Relaxed structures from a DFT study of a vacancy of Pb at the 180° domain wall on (100) in tetragonal PbTiO3

They can include metastable forms and reference structures, such as a clean host or a free molecule. Learned potentials proposed many of the starting structures, and made any amorphous part.

The defect with the wall at one place (O108Pb35Ti36, charge -2), relaxed in r2SCAN+rVV10:
179
Lattice="8.2658 0 0 0 7.8106 0 0.0004 0.0001 35.1343" pbc="T T T"
O 2.035 1.861 0.009
O 6.166 1.861 0.008
O 2.034 5.766 0.009
O 6.166 5.765 0.008
O 0.078 1.917 1.926
O 4.21 1.918 1.928
O 0.078 5.823 1.926
O 4.21 5.822 1.929
Ti 1.89 2.009 1.951
Ti 6.023 2.009 1.952
O 2.146 3.877 1.975
O 6.279 3.877 1.971
Ti 1.89 5.913 1.951
Ti 6.022 5.914 1.952
O 2.147 7.782 1.973
O 6.279 7.782 1.972
Pb 3.765 0.03 3.919
Pb 7.898 0.03 3.92
O 2.191 1.924 3.911
O 6.325 1.926 3.907
Pb 3.766 3.935 3.92
Pb 7.897 3.935 3.921
O 2.191 5.831 3.911
O 6.325 5.828 3.907
O 6.32 7.797 5.846
O 0.097 1.937 5.852
O 4.226 1.937 5.851
Ti 5.996 1.949 5.871
Ti 1.866 1.951 5.87
O 2.189 3.891 5.856
O 6.321 3.892 5.853
O 0.097 5.842 5.851
O 4.226 5.842 5.851
Ti 1.866 5.856 5.87
Ti 5.996 5.857 5.872
O 2.189 7.797 5.858
O 2.187 1.94 7.812
O 6.315 1.934 7.802
Pb 7.888 3.9 7.841
O 2.187 5.844 7.812
O 6.316 5.851 7.802
Pb 3.757 7.805 7.846
Pb 7.891 7.805 7.847
Pb 3.758 3.9 7.85
O 0.087 1.935 9.746
O 6.3 3.895 9.726
O 0.087 5.854 9.747
O 6.303 7.8 9.748
Ti 1.855 1.944 9.789
O 4.208 1.941 9.764
Ti 5.98 1.944 9.789
O 2.176 3.895 9.76
Ti 1.855 5.848 9.789
O 4.208 5.848 9.764
Ti 5.98 5.847 9.789
O 2.178 7.8 9.757
O 2.155 1.94 11.728
O 6.301 1.956 11.692
O 6.301 5.837 11.692
O 2.155 5.853 11.728
Pb 3.754 3.897 11.8
Pb 7.862 3.897 11.758
Pb 3.765 7.803 11.771
Pb 7.866 7.802 11.773
O 0.035 1.96 13.639
O 6.317 3.897 13.629
O 0.035 5.834 13.639
O 6.203 7.803 13.574
Ti 1.786 1.929 13.691
Ti 6.005 1.901 13.718
O 4.216 1.959 13.665
O 2.139 3.898 13.677
O 4.215 5.835 13.666
Ti 1.787 5.867 13.69
Ti 6.005 5.896 13.718
O 2.17 7.803 13.662
O 2.165 1.951 15.622
O 6.212 2.034 15.621
Pb 3.772 3.904 15.586
Pb 7.854 3.903 15.589
O 2.164 5.845 15.623
O 6.213 5.762 15.621
Pb 3.734 7.809 15.592
Ti 1.808 1.94 17.533
Ti 6.022 1.915 17.495
Ti 1.806 5.874 17.532
Ti 6.023 5.902 17.497
O 0.052 1.958 17.611
O 4.23 1.954 17.594
O 2.156 3.899 17.578
O 6.33 3.897 17.624
O 0.051 5.839 17.609
O 4.232 5.838 17.593
O 2.184 7.805 17.589
O 6.225 7.805 17.677
Pb 3.804 0.03 19.413
Pb 7.897 0.024 19.419
Pb 3.794 3.936 19.384
Pb 7.893 3.925 19.441
O 2.182 1.934 19.519
O 2.183 5.846 19.519
O 6.331 1.952 19.558
O 6.329 5.83 19.556
Ti 1.923 2.005 21.442
Ti 6.045 1.999 21.446
Ti 1.923 5.91 21.442
Ti 6.045 5.903 21.444
O 0.117 1.934 21.539
O 4.237 1.931 21.521
O 2.199 3.89 21.492
O 6.321 3.892 21.531
O 0.117 5.845 21.538
O 4.237 5.842 21.522
O 2.194 7.795 21.495
O 6.329 7.797 21.5
Pb 8.166 0.146 23.326
Pb 4.039 0.154 23.341
Pb 4.034 4.054 23.33
Pb 8.17 4.059 23.336
O 2.135 1.891 23.429
O 6.251 1.874 23.439
O 2.131 5.789 23.429
O 6.257 5.807 23.439
Ti 2.23 1.992 25.346
Ti 6.366 1.99 25.347
Ti 2.232 5.897 25.346
Ti 6.365 5.897 25.347
O 4.042 1.917 25.383
O 8.178 1.921 25.379
O 1.986 3.878 25.418
O 6.118 3.879 25.414
O 4.043 5.825 25.382
O 8.178 5.823 25.381
O 1.986 7.784 25.415
O 6.119 7.784 25.432
Pb 0.337 0.025 27.275
Pb 4.471 0.027 27.278
O 1.919 1.923 27.347
Pb 0.337 3.932 27.276
Pb 4.471 3.931 27.276
O 1.919 5.829 27.346
O 6.052 1.929 27.35
O 6.052 5.824 27.351
O 3.999 1.931 29.299
O 8.134 1.931 29.299
Ti 2.227 1.955 29.266
Ti 6.361 1.956 29.267
O 1.905 3.888 29.305
O 6.04 3.888 29.31
O 3.999 5.836 29.299
O 8.134 5.837 29.298
Ti 2.227 5.861 29.267
Ti 6.361 5.86 29.266
O 1.906 7.793 29.305
O 6.04 7.793 29.304
Pb 0.322 0.033 31.207
Pb 4.455 0.033 31.206
O 1.895 1.923 31.245
O 6.029 1.921 31.246
Pb 0.322 3.938 31.207
Pb 4.455 3.938 31.206
O 1.896 5.828 31.245
O 6.028 5.829 31.246
O 4.003 1.919 33.229
O 8.136 1.919 33.23
Ti 2.191 2.011 33.188
Ti 6.324 2.01 33.188
O 1.931 3.878 33.186
O 6.063 3.878 33.187
O 4.003 5.825 33.23
O 8.136 5.824 33.23
Ti 2.191 5.916 33.189
Ti 6.324 5.916 33.188
O 1.931 7.783 33.187
O 6.064 7.784 33.188
Pb 4.12 0.208 35.129
Pb 8.251 0.208 35.13
Pb 4.122 4.113 35.126
Pb 8.249 4.113 35.129
